Relaxed structures from a DFT study of 2-butyne adsorbed on α-cristobalite SiO2(101) with 4.9 single silanols per nm²

They can include metastable forms and reference structures, such as a clean host or a free molecule. Learned potentials proposed many of the starting structures, and made any amorphous part.

A slab (C4H22O64Si32), relaxed in r2SCAN+rVV10 with the first 40 atoms held:
122
Lattice="12.8567 0 0 -2.0524 12.6918 0 0 0 29" pbc="T T F"
H 7.08 2.814 5
H 3.353 5.987 5
H -0.375 9.16 5
H 8.755 12.333 5
H 1.73 0.184 5.474
H 10.859 3.357 5.474
H 7.132 6.53 5.474
H 3.405 9.703 5.474
O 5.86 1.102 6.332
O 2.133 4.275 6.332
O 11.262 7.448 6.332
O 7.535 10.621 6.332
Si 6.589 2.542 6.355
Si 2.862 5.715 6.355
Si -0.866 8.888 6.355
Si 8.264 12.061 6.355
Si 2.254 0.294 6.843
O 9.267 0.518 6.773
Si 11.383 3.467 6.843
O 5.539 3.691 6.773
Si 7.656 6.64 6.843
O 1.812 6.864 6.773
Si 3.929 9.813 6.843
O 10.941 10.037 6.773
O 0 2.816 6.898
O 9.129 5.989 6.898
O 5.402 9.162 6.898
O 1.675 12.335 6.898
Si 5.232 0.017 7.345
O 2.383 1.84 7.29
Si 1.505 3.19 7.345
O 11.512 5.013 7.29
Si 10.634 6.363 7.345
O 7.785 8.186 7.29
Si 6.907 9.536 7.345
O 4.058 11.358 7.29
O 7.806 2.577 7.414
O 4.078 5.75 7.414
O 0.351 8.923 7.414
O 9.48 12.096 7.414
Si 1.649 8.065 7.848
Si 9.105 1.718 7.853
O 10.407 2.674 7.864
Si 5.375 4.891 7.851
O 6.679 5.845 7.865
O 2.954 9.017 7.865
Si 10.782 11.239 7.853
O -0.773 12.195 7.862
O 5.264 0.663 8.822
O 1.539 3.837 8.82
O 10.634 6.988 8.835
O 6.93 10.156 8.833
O 5.161 4.314 9.344
O 1.43 7.493 9.341
O 8.917 1.14 9.351
O 10.613 10.676 9.357
O 0.07 2.163 10.202
O 1.813 11.644 10.228
Si 4.607 0.392 10.263
Si 0.861 3.575 10.253
O 9.184 5.361 10.302
Si 9.988 6.768 10.298
O 5.506 8.503 10.305
Si 6.291 9.92 10.291
O 3.556 1.568 10.609
O -0.158 4.776 10.595
O 9.001 7.995 10.649
O 5.269 11.13 10.613
Si 9.4 1.355 10.884
Si 5.646 4.492 10.877
Si 1.939 7.669 10.866
Si -1.751 10.897 10.886
O 3.407 7.029 11.043
O 10.874 0.745 11.122
O 7.116 3.864 11.083
O -0.279 10.284 11.129
O 9.511 2.922 11.253
O 5.766 6.049 11.293
O 2.077 9.226 11.281
O -1.637 12.465 11.261
O 5.766 0.43 11.391
Si 12.417 1.137 11.356
O 2.016 3.571 11.387
Si 8.644 4.279 11.387
O 11.167 6.755 11.406
Si 4.936 7.434 11.379
O 7.454 9.957 11.41
Si 1.273 10.623 11.373
Si 3.331 2.702 11.746
O 8.357 0.567 11.839
O 4.606 3.692 11.826
Si -0.37 5.89 11.754
O 0.899 6.892 11.829
Si 8.798 9.131 11.796
O 10.064 10.131 11.845
Si 5.036 12.261 11.75
O -0.229 1.856 12.807
O 5.14 8.13 12.838
O 1.512 11.316 12.832
O 8.73 4.893 12.887
H 2.428 11.309 13.145
H 0.667 1.811 13.167
O 2.997 1.987 13.172
H -0.455 4.22 13.239
O -0.634 5.167 13.185
H 9.591 5.171 13.217
O 4.676 11.547 13.171
H 3.32 1.089 13.3
O 8.65 8.49 13.273
H 5.118 10.715 13.371
H 7.815 8.054 13.464
H 4.808 7.587 13.583
H 6.406 5.372 13.967
H 2.252 8.079 14.154
H 5.453 3.97 14.433
H 1.373 6.616 14.583
C 5.686 5.002 14.701
C 4.478 5.806 14.73
C 3.464 6.461 14.772
C 2.236 7.232 14.845
H 6.178 5.001 15.676
H 2.084 7.626 15.852

A slab (C4H22O64Si32), relaxed in r2SCAN+rVV10 with the first 40 atoms held:
122
Lattice="12.8567 0 0 -2.0524 12.6918 0 0 0 29" pbc="T T F"
H 7.08 2.814 5
H 3.353 5.987 5
H -0.375 9.16 5
H 8.755 12.333 5
H 1.73 0.184 5.474
H 10.859 3.357 5.474
H 7.132 6.53 5.474
H 3.405 9.703 5.474
O 5.86 1.102 6.332
O 2.133 4.275 6.332
O 11.262 7.448 6.332
O 7.535 10.621 6.332
Si 6.589 2.542 6.355
Si 2.862 5.715 6.355
Si -0.866 8.888 6.355
Si 8.264 12.061 6.355
Si 2.254 0.294 6.843
O 9.267 0.518 6.773
Si 11.383 3.467 6.843
O 5.539 3.691 6.773
Si 7.656 6.64 6.843
O 1.812 6.864 6.773
Si 3.929 9.813 6.843
O 10.941 10.037 6.773
O 0 2.816 6.898
O 9.129 5.989 6.898
O 5.402 9.162 6.898
O 1.675 12.335 6.898
Si 5.232 0.017 7.345
O 2.383 1.84 7.29
Si 1.505 3.19 7.345
O 11.512 5.013 7.29
Si 10.634 6.363 7.345
O 7.785 8.186 7.29
Si 6.907 9.536 7.345
O 4.058 11.358 7.29
O 7.806 2.577 7.414
O 4.078 5.75 7.414
O 0.351 8.923 7.414
O 9.48 12.096 7.414
Si 1.646 8.065 7.848
Si 9.105 1.719 7.855
O 10.408 2.674 7.864
Si 5.377 4.893 7.856
O 6.68 5.847 7.864
O 2.953 9.014 7.866
Si 10.782 11.239 7.852
O -0.774 12.196 7.862
O 5.256 0.655 8.826
O 1.539 3.836 8.82
O 10.654 7 8.826
O 6.937 10.146 8.838
O 1.397 7.487 9.334
O 8.914 1.157 9.359
O 5.183 4.337 9.362
O 10.607 10.675 9.354
O 0.066 2.162 10.204
Si 0.854 3.575 10.249
O 9.186 5.345 10.242
O 1.781 11.654 10.24
Si 4.597 0.391 10.27
Si 9.982 6.758 10.268
O 5.451 8.524 10.286
Si 6.282 9.915 10.292
O 3.564 1.586 10.613
O -0.17 4.776 10.582
O 8.977 7.972 10.608
O 5.283 11.147 10.601
Si 9.384 1.366 10.897
Si 5.639 4.537 10.906
Si 1.906 7.666 10.857
Si 11.079 10.893 10.89
O 3.371 7.012 11.011
O 10.86 0.764 11.138
O 7.114 3.932 11.148
O -0.308 10.281 11.144
O 9.491 2.933 11.28
O 5.739 6.095 11.321
O 2.049 9.223 11.261
O -1.663 12.461 11.268
O 5.757 0.42 11.397
Si 12.407 1.141 11.361
O 2.006 3.582 11.386
Si 8.659 4.312 11.381
O 11.144 6.753 11.394
Si 4.883 7.466 11.373
O 7.434 9.913 11.425
Si 1.248 10.62 11.379
Si 3.328 2.72 11.745
Si -0.396 5.885 11.742
O 8.34 0.578 11.849
O 4.59 3.723 11.834
O 0.876 6.882 11.832
Si 8.784 9.085 11.779
O 10.017 10.128 11.83
Si 5.031 12.254 11.755
O -0.221 1.865 12.809
O 8.865 5.01 12.844
O 4.998 8.204 12.814
O 1.493 11.298 12.841
H 0.678 1.803 13.161
O 2.972 2.013 13.171
H -0.458 4.205 13.22
H 9.776 5.041 13.168
O -0.707 5.136 13.155
H 8.5 7.418 13.223
O 8.663 8.367 13.224
H 2.404 11.264 13.166
O 4.687 11.513 13.163
H 3.356 1.147 13.346
H 2.749 5.573 13.255
H 5.06 10.633 13.299
H 4.898 7.612 13.586
C 2.898 5.481 14.333
H 2.696 4.442 14.607
C 4.25 5.847 14.71
H 2.157 6.114 14.824
H 7.448 5.781 14.858
C 5.382 6.124 15.025
H 7.008 7.464 15.178
C 6.752 6.426 15.4
H 6.905 6.267 16.469

A slab (C4H22O64Si32), relaxed in r2SCAN+rVV10 with the first 40 atoms held:
122
Lattice="12.8567 0 0 -2.0524 12.6918 0 0 0 29" pbc="T T F"
H 7.08 2.814 5
H 3.353 5.987 5
H -0.375 9.16 5
H 8.755 12.333 5
H 1.73 0.184 5.474
H 10.859 3.357 5.474
H 7.132 6.53 5.474
H 3.405 9.703 5.474
O 5.86 1.102 6.332
O 2.133 4.275 6.332
O 11.262 7.448 6.332
O 7.535 10.621 6.332
Si 6.589 2.542 6.355
Si 2.862 5.715 6.355
Si -0.866 8.888 6.355
Si 8.264 12.061 6.355
Si 2.254 0.294 6.843
O 9.267 0.518 6.773
Si 11.383 3.467 6.843
O 5.539 3.691 6.773
Si 7.656 6.64 6.843
O 1.812 6.864 6.773
Si 3.929 9.813 6.843
O 10.941 10.037 6.773
O 0 2.816 6.898
O 9.129 5.989 6.898
O 5.402 9.162 6.898
O 1.675 12.335 6.898
Si 5.232 0.017 7.345
O 2.383 1.84 7.29
Si 1.505 3.19 7.345
O 11.512 5.013 7.29
Si 10.634 6.363 7.345
O 7.785 8.186 7.29
Si 6.907 9.536 7.345
O 4.058 11.358 7.29
O 7.806 2.577 7.414
O 4.078 5.75 7.414
O 0.351 8.923 7.414
O 9.48 12.096 7.414
Si 9.105 1.718 7.853
O 10.407 2.675 7.863
Si 5.376 4.891 7.852
O 6.68 5.846 7.864
Si 1.653 8.065 7.853
O 2.952 9.023 7.863
Si 10.78 11.239 7.854
O -0.774 12.194 7.863
O 5.251 0.659 8.823
O 1.538 3.836 8.819
O 10.625 6.993 8.835
O 6.918 10.194 8.813
O 8.917 1.135 9.348
O 5.168 4.312 9.345
O 1.479 7.491 9.354
O 10.6 10.675 9.36
O 0.046 2.193 10.22
Si 0.846 3.602 10.25
O 5.478 8.526 10.241
O 1.728 11.707 10.248
Si 4.572 0.429 10.263
O 9.178 5.376 10.315
Si 9.977 6.784 10.299
Si 6.244 9.953 10.251
O 3.558 1.642 10.588
O -0.162 4.822 10.56
O 5.215 11.155 10.58
O 8.989 8.012 10.653
Si 9.38 1.361 10.884
Si 5.648 4.523 10.878
Si 1.945 7.712 10.891
Si 11.065 10.907 10.895
O 10.854 0.757 11.144
O 7.11 3.887 11.108
O 9.494 2.928 11.243
O 5.782 6.09 11.241
O 3.418 7.119 11.165
O -0.327 10.29 11.172
O 2.047 9.282 11.256
O -1.668 12.476 11.255
O 5.728 0.449 11.396
Si 12.397 1.156 11.367
O 1.994 3.614 11.39
Si 8.643 4.292 11.402
O 11.159 6.787 11.409
Si 4.974 7.479 11.382
O 7.412 10.004 11.363
Si 1.225 10.662 11.387
Si 3.32 2.758 11.741
Si -0.373 5.915 11.738
Si 4.999 12.272 11.736
O 8.325 0.571 11.827
O 4.586 3.758 11.834
O 0.887 6.929 11.832
Si 8.726 9.157 11.776
O 10.012 10.141 11.856
O -0.231 1.86 12.822
O 5.237 8.15 12.843
O 8.762 4.89 12.902
O 1.469 11.333 12.854
H 6.159 8.142 13.146
H 0.675 1.825 13.16
O 2.969 2.027 13.154
H -0.446 4.22 13.204
O -0.641 5.163 13.151
H 9.623 5.17 13.237
O 8.311 8.534 13.208
H 2.384 11.307 13.169
O 4.647 11.543 13.15
H 3.357 1.16 13.317
H 5.061 10.692 13.328
H -1.194 8.513 13.503
H 8.949 8.073 13.787
H -0.219 7.462 14.533
C -1.083 8.129 14.52
H 7.76 5.884 15.017
C 10.581 7.428 14.958
H -0.871 8.979 15.173
C 9.595 6.855 15.357
C 8.403 6.187 15.846
H 8.666 5.286 16.404
H 7.834 6.841 16.51

A slab (C4H22O64Si32), relaxed in r2SCAN+rVV10 with the first 40 atoms held:
122
Lattice="12.8567 0 0 -2.0524 12.6918 0 0 0 29" pbc="T T F"
H 7.08 2.814 5
H 3.353 5.987 5
H -0.375 9.16 5
H 8.755 12.333 5
H 1.73 0.184 5.474
H 10.859 3.357 5.474
H 7.132 6.53 5.474
H 3.405 9.703 5.474
O 5.86 1.102 6.332
O 2.133 4.275 6.332
O 11.262 7.448 6.332
O 7.535 10.621 6.332
Si 6.589 2.542 6.355
Si 2.862 5.715 6.355
Si -0.866 8.888 6.355
Si 8.264 12.061 6.355
Si 2.254 0.294 6.843
O 9.267 0.518 6.773
Si 11.383 3.467 6.843
O 5.539 3.691 6.773
Si 7.656 6.64 6.843
O 1.812 6.864 6.773
Si 3.929 9.813 6.843
O 10.941 10.037 6.773
O 0 2.816 6.898
O 9.129 5.989 6.898
O 5.402 9.162 6.898
O 1.675 12.335 6.898
Si 5.232 0.017 7.345
O 2.383 1.84 7.29
Si 1.505 3.19 7.345
O 11.512 5.013 7.29
Si 10.634 6.363 7.345
O 7.785 8.186 7.29
Si 6.907 9.536 7.345
O 4.058 11.358 7.29
O 7.806 2.577 7.414
O 4.078 5.75 7.414
O 0.351 8.923 7.414
O 9.48 12.096 7.414
Si 9.105 1.718 7.853
O 10.407 2.675 7.863
Si 5.376 4.891 7.852
O 6.68 5.846 7.864
Si 1.653 8.065 7.853
O 2.952 9.023 7.863
Si 10.78 11.239 7.854
O -0.774 12.194 7.863
O 5.251 0.659 8.824
O 1.538 3.836 8.819
O 10.625 6.994 8.835
O 6.919 10.193 8.813
O 8.917 1.135 9.348
O 5.17 4.312 9.345
O 1.478 7.491 9.354
O 10.601 10.675 9.359
O 0.046 2.193 10.22
Si 0.846 3.602 10.249
O 5.476 8.526 10.24
O 1.728 11.708 10.249
Si 4.572 0.43 10.263
O 9.178 5.377 10.314
Si 9.977 6.785 10.299
Si 6.244 9.953 10.252
O 3.559 1.643 10.588
O -0.162 4.822 10.56
O 5.216 11.155 10.58
O 8.989 8.013 10.652
Si 9.38 1.361 10.884
Si 5.649 4.524 10.879
Si 1.945 7.712 10.89
Si 11.066 10.907 10.895
O 10.854 0.758 11.144
O 7.111 3.889 11.112
O 9.495 2.928 11.242
O 5.783 6.091 11.24
O 3.418 7.118 11.164
O -0.327 10.29 11.172
O 2.047 9.281 11.255
O -1.668 12.477 11.254
O 5.728 0.449 11.396
Si 12.397 1.156 11.366
O 1.994 3.615 11.389
Si 8.645 4.293 11.403
O 11.159 6.788 11.408
Si 4.973 7.48 11.381
O 7.41 10.002 11.365
Si 1.225 10.662 11.387
Si 3.32 2.759 11.741
Si -0.373 5.916 11.738
Si 4.999 12.273 11.735
O 8.326 0.572 11.827
O 4.587 3.759 11.834
O 0.887 6.929 11.831
Si 8.727 9.157 11.777
O 10.011 10.143 11.855
O -0.23 1.86 12.822
O 5.236 8.151 12.843
O 8.77 4.891 12.903
O 1.469 11.331 12.855
H 6.155 8.139 13.149
H 0.676 1.824 13.16
O 2.969 2.029 13.154
H -0.442 4.223 13.206
O -0.644 5.164 13.151
H 9.635 5.168 13.231
O 8.317 8.533 13.209
H 2.384 11.306 13.17
O 4.648 11.543 13.15
H 3.359 1.164 13.32
H 5.062 10.692 13.328
H -1.175 8.542 13.463
H 8.963 8.081 13.787
H -0.181 7.52 14.504
C -1.054 8.175 14.486
C 10.623 7.462 14.94
H 7.801 5.92 15.044
H -0.851 9.037 15.125
C 9.65 6.876 15.351
C 8.477 6.187 15.858
H 8.761 5.263 16.365
H 7.936 6.812 16.572

A slab (C4H22O64Si32), relaxed in r2SCAN+rVV10 with the first 40 atoms held:
122
Lattice="12.8567 0 0 -2.0524 12.6918 0 0 0 29" pbc="T T F"
H 7.08 2.814 5
H 3.353 5.987 5
H -0.375 9.16 5
H 8.755 12.333 5
H 1.73 0.184 5.474
H 10.859 3.357 5.474
H 7.132 6.53 5.474
H 3.405 9.703 5.474
O 5.86 1.102 6.332
O 2.133 4.275 6.332
O 11.262 7.448 6.332
O 7.535 10.621 6.332
Si 6.589 2.542 6.355
Si 2.862 5.715 6.355
Si -0.866 8.888 6.355
Si 8.264 12.061 6.355
Si 2.254 0.294 6.843
O 9.267 0.518 6.773
Si 11.383 3.467 6.843
O 5.539 3.691 6.773
Si 7.656 6.64 6.843
O 1.812 6.864 6.773
Si 3.929 9.813 6.843
O 10.941 10.037 6.773
O 0 2.816 6.898
O 9.129 5.989 6.898
O 5.402 9.162 6.898
O 1.675 12.335 6.898
Si 5.232 0.017 7.345
O 2.383 1.84 7.29
Si 1.505 3.19 7.345
O 11.512 5.013 7.29
Si 10.634 6.363 7.345
O 7.785 8.186 7.29
Si 6.907 9.536 7.345
O 4.058 11.358 7.29
O 7.806 2.577 7.414
O 4.078 5.75 7.414
O 0.351 8.923 7.414
O 9.48 12.096 7.414
Si 1.647 8.065 7.845
Si 9.107 1.721 7.855
O 10.408 2.676 7.862
Si 5.377 4.891 7.853
O 6.678 5.85 7.863
O 2.955 9.014 7.867
Si 10.784 11.238 7.856
O -0.773 12.196 7.864
O 5.271 0.692 8.805
O 1.547 3.846 8.816
O 10.68 7.02 8.815
O 6.842 10.089 8.862
O 5.196 4.305 9.347
O 1.395 7.494 9.331
O 8.942 1.162 9.363
O 10.63 10.677 9.367
O 0.115 2.172 10.224
O 9.199 5.401 10.234
O 1.9 11.657 10.24
Si 4.635 0.433 10.257
Si 0.887 3.594 10.258
Si 10.024 6.793 10.263
Si 6.322 10.001 10.388
O 3.55 1.583 10.592
O -0.14 4.789 10.598
O 9.034 8.024 10.598
O 5.575 8.612 10.733
O 5.337 11.244 10.683
Si 1.97 7.662 10.831
Si 9.443 1.414 10.887
Si 5.688 4.503 10.878
O 3.444 7.02 10.901
Si -1.687 10.897 10.884
O 10.905 0.782 11.136
O 7.171 3.903 11.095
O -0.203 10.313 11.099
O 9.587 2.99 11.222
O 5.794 6.058 11.286
O 2.13 9.215 11.252
O 7.628 10.151 11.337
O -1.618 12.462 11.267
O 5.799 0.549 11.367
Si 12.454 1.145 11.373
O 2.053 3.615 11.382
Si 8.701 4.333 11.353
O 11.19 6.789 11.384
Si 1.353 10.624 11.37
Si 4.896 7.386 11.557
Si 3.356 2.72 11.732
Si -0.35 5.917 11.743
Si 8.855 9.176 11.717
O 4.65 3.686 11.821
O 0.94 6.891 11.823
Si 5.059 12.396 11.796
O 8.387 0.696 11.875
O 10.182 10.076 11.87
O -0.17 1.845 12.829
O 8.888 5.018 12.823
O 1.591 11.293 12.836
O 8.427 8.474 13.134
H 2.513 11.319 13.137
H 0.735 1.797 13.167
O 2.989 2.018 13.157
H 9.783 4.98 13.187
O -0.688 5.201 13.166
H 8.593 7.529 13.235
O 4.667 11.752 13.228
H -0.363 4.302 13.293
H 3.614 5.661 13.252
H 3.402 1.171 13.354
C 4.598 7.598 13.362
H 6.765 9.081 13.473
H 5.236 11.012 13.532
O 5.969 9.505 13.85
C 3.64 6.54 13.898
H 2.612 6.909 13.962
C 5.012 8.569 14.19
H 3.941 6.197 14.888
C 4.502 8.831 15.566
H 4.3 9.9 15.669
H 3.595 8.277 15.789
H 5.266 8.587 16.31

The free adsorbate (C4H6), relaxed in r2SCAN+rVV10:
10
C4H6
C 1.721 -1.114 -0.072
C 0.505 -0.327 -0.021
C -0.505 0.327 0.021
C -1.721 1.114 0.072
H 2.309 -0.992 0.841
H 1.499 -2.178 -0.183
H 2.35 -0.817 -0.914
H -1.972 1.387 1.099
H -2.567 0.561 -0.341
H -1.618 2.038 -0.501
